Crystal record: BaMg3SnN4 (Cm)

This crystal was built from SrMg3SnN4 (Cm; itself a constructed crystal) by replacing Sr by Ba.

We optimised the atoms and lattice with plane-wave r2SCAN in our DFT code, keeping the symmetry. We then ran the hybrid HSE06 (our DFT code) on the result. For comparison we relaxed it with PBEsol (our DFT code) and the machine-learned potential PET-OMat-S.

Computing times, on virtual CPUs of a shared AMD EPYC server
Method | k-points | One run
r2SCAN (our DFT code) | 7×7×7 | 2.1 min on 1 CPU
PBEsol (our DFT code) | 7×7×7 | 81 s on 1 CPU
TASK (GPAW) | 7×7×7 | not given
SCAN (VASP) | 7×7×7 | not given
HSE06 (our DFT code) | 4×4×4 | 74 s on 1 CPU
DD-r2SCANH (our DFT code) | 4×4×4 | 50 s on 2 CPUs
PET-OMat-S | n/a | under 1 s on 1 CPU
One run is the wall time to compute the 9-atom cell from scratch, at fixed geometry with those k-points, plus any analysis of its bands, orbitals and charges, which differs between methods. One run of DD-r2SCANH (our DFT code) leaves out the run for its permittivity.

data_BaMg3SnN4
_symmetry_space_group_name_H-M 'Cm'
_symmetry_Int_Tables_number 8
_cell_length_a 12.192
_cell_length_b 3.524
_cell_length_c 8.62
_cell_angle_alpha 90
_cell_angle_beta 134.53
_cell_angle_gamma 90
loop_
_atom_site_label
_atom_site_fract_x
_atom_site_fract_y
_atom_site_fract_z
N1 0.7724 0 0.3481
N2 0.6027 0 0.8094
N3 0.408 0 0.1478
N4 0.2488 0 0.6287
Mg1 0.8243 0 0.1613
Mg2 0.6305 0 0.4478
Mg3 0.1969 0 0.8135
Ba1 0.0058 0 0.0039
Sn1 0.3723 0 0.5422

Property | Method and value
Band gap (eV) | r2SCAN gives 1.73, HSE06 gives 2.36, PBEsol gives 1.26
Formation energy (eV/atom) | r2SCAN gives −0.733, PBEsol gives −0.654, PET-OMat-S gives −0.600
Volume per atom (Å³) | r2SCAN gives 14.67, PBEsol gives 14.55, PET-OMat-S gives 15.12
Mean static permittivity | r2SCAN gives 17.3
Bulk modulus (GPa) | PBEsol gives 103, PET-OMat-S gives 96
Harmonic-mean electron mass (m_e) | r2SCAN gives 0.249, PBEsol gives 0.207
Mean electronic permittivity | r2SCAN gives 5.90
Shear modulus (GPa) | PBEsol gives 60, PET-OMat-S gives 60

In r2SCAN the gap is direct; the valence edge is mainly N p. The cohesive energies that follow leave out zero-point motion and spin-orbit coupling. Auxiliary-field quantum Monte Carlo (AFQMC, in our DFT code with VASP) gives a cohesive energy of 4.01 ± 0.07 eV/atom at the r2SCAN geometry, while PBEsol gives 4.27, r2SCAN gives 4.01, Hartree-Fock gives 2.01 and the RPA on Hartree-Fock's orbitals gives 3.60.

At 0 K, r2SCAN finds no imaginary vibration at the zone centre.